Relaxed surfaces of Zr5Ga3 (I4/mcm)

Miller indices refer to the conventional cell with roughly a = 11.0 Å, c = 5.4 Å. A slab's termination, or an adsorbate's site, needn't be the most stable one. Unless it was free, the lattice is the bulk crystal's, which may come from another functional.

A (411) slab (24 Ga and 40 Zr atoms, net moment 20.9 μB), relaxed in r2SCAN:
64
Lattice="11.1691 0 0 1.4504 12.0864 0 0 0 23.5135" pbc="T T F"
Ga 8.268 6.91 7.629
Zr 7.772 0.748 7.727
Zr 3.489 8.642 7.699
Ga 11.791 9.645 7.83
Zr 5.63 5.778 8.074
Zr 6.096 11.391 8.127
Zr 0.88 3.954 8.246
Ga 2.875 1.678 8.34
Ga 10.198 1.805 8.326
Zr 8.483 4.23 8.322
Zr 2.564 11.609 8.351
Zr 8.891 9.615 8.476
Ga 2.633 6.251 8.633
Ga 6.269 8.516 8.566
Zr 5.645 2.44 8.671
Zr 10.853 6.927 8.843
Ga 4.356 9.972 9.948
Zr 10.987 11.515 9.901
Zr 3.686 3.859 9.952
Ga 6.534 0.164 10.086
Zr 1.776 8.741 10.285
Zr 8.048 6.881 10.422
Zr 0.765 2.093 10.521
Ga 6.36 4.535 10.551
Ga 10.16 4.617 10.611
Zr 4.632 7.156 10.58
Zr 8.392 2.302 10.692
Zr 3.605 0.479 10.835
Ga 9.917 9.068 11.027
Zr 1.701 5.311 11.155
Zr 6.933 9.795 11.168
Ga 2.43 11.381 11.166
Ga 10.19 0.705 12.348
Zr 5.687 2.292 12.346
Zr 10.919 6.775 12.358
Ga 2.702 3.019 12.487
Zr 9.015 11.607 12.678
Zr 4.228 9.785 12.821
Zr 7.987 4.931 12.933
Ga 2.459 7.469 12.902
Ga 6.26 7.551 12.962
Zr 11.855 9.993 12.993
Zr 4.572 5.206 13.091
Zr 10.843 3.346 13.229
Ga 6.085 11.922 13.427
Zr 1.632 0.572 13.612
Ga 8.263 2.114 13.565
Zr 8.934 8.228 13.562
Zr 1.767 5.16 14.67
Zr 6.975 9.646 14.842
Ga 6.35 3.571 14.947
Ga 9.987 5.835 14.881
Zr 3.729 2.471 15.037
Zr 10.055 0.477 15.162
Zr 4.137 7.856 15.192
Ga 2.422 10.282 15.187
Ga 9.745 10.409 15.174
Zr 11.739 8.132 15.268
Zr 6.523 0.695 15.387
Zr 6.99 6.308 15.44
Ga 0.828 2.441 15.684
Zr 9.131 3.444 15.814
Zr 4.847 11.339 15.787
Ga 4.352 5.177 15.885

A (411) slab with F added as an adsorbate (1 F, 24 Ga and 40 Zr atoms, net moment 19.6 μB), relaxed in r2SCAN with the first 32 atoms held:
65
Lattice="11.1691 0 0 1.4504 12.0864 0 0 0 23.5135" pbc="T T F"
Ga 8.268 6.91 6.379
Zr 3.489 8.642 6.449
Zr 7.772 0.748 6.477
Ga 11.791 9.645 6.58
Zr 5.63 5.778 6.824
Zr 6.096 11.391 6.877
Zr 0.88 3.954 6.996
Ga 2.875 1.678 7.09
Ga 10.198 1.805 7.076
Zr 8.483 4.23 7.072
Zr 2.564 11.609 7.101
Zr 8.891 9.615 7.226
Ga 6.269 8.516 7.316
Zr 5.645 2.44 7.421
Ga 2.633 6.251 7.383
Zr 10.853 6.927 7.593
Zr 3.686 3.859 8.702
Ga 4.356 9.972 8.698
Zr 10.987 11.515 8.651
Ga 6.534 0.164 8.836
Zr 1.776 8.741 9.035
Zr 8.048 6.881 9.172
Zr 0.765 2.093 9.271
Ga 6.36 4.535 9.301
Zr 4.632 7.156 9.33
Zr 8.392 2.302 9.442
Ga 10.16 4.617 9.361
Zr 3.605 0.479 9.585
Ga 9.917 9.068 9.777
Zr 1.701 5.311 9.905
Zr 6.933 9.795 9.918
Ga 2.43 11.381 9.916
Ga 10.195 0.711 11.102
Zr 5.664 2.285 11.13
Zr 10.918 6.778 11.103
Ga 2.704 3.025 11.259
Zr 9.025 11.611 11.413
Ga 2.452 7.472 11.648
Zr 4.221 9.774 11.571
Zr 7.986 4.933 11.682
Ga 6.271 7.542 11.704
Zr 11.856 10.001 11.745
Zr 4.562 5.217 11.841
Zr 10.831 3.359 11.965
Ga 6.097 11.891 12.148
Ga 8.252 2.112 12.32
Zr 8.942 8.241 12.314
Zr 1.648 0.582 12.368
Zr 1.751 5.189 13.426
Ga 9.981 5.85 13.632
Zr 6.998 9.637 13.561
Ga 6.351 3.589 13.672
Zr 10.067 0.499 13.92
Zr 3.711 2.496 13.855
Zr 4.139 7.857 13.942
Ga 2.43 10.302 13.927
Ga 9.725 10.455 13.921
Zr 11.746 8.144 14.016
Zr 6.496 0.695 14.154
Zr 6.985 6.304 14.192
Ga 0.82 2.486 14.418
Zr 4.875 11.312 14.531
Zr 9.127 3.455 14.558
Ga 4.34 5.179 14.636
F 4.549 1.002 15.308
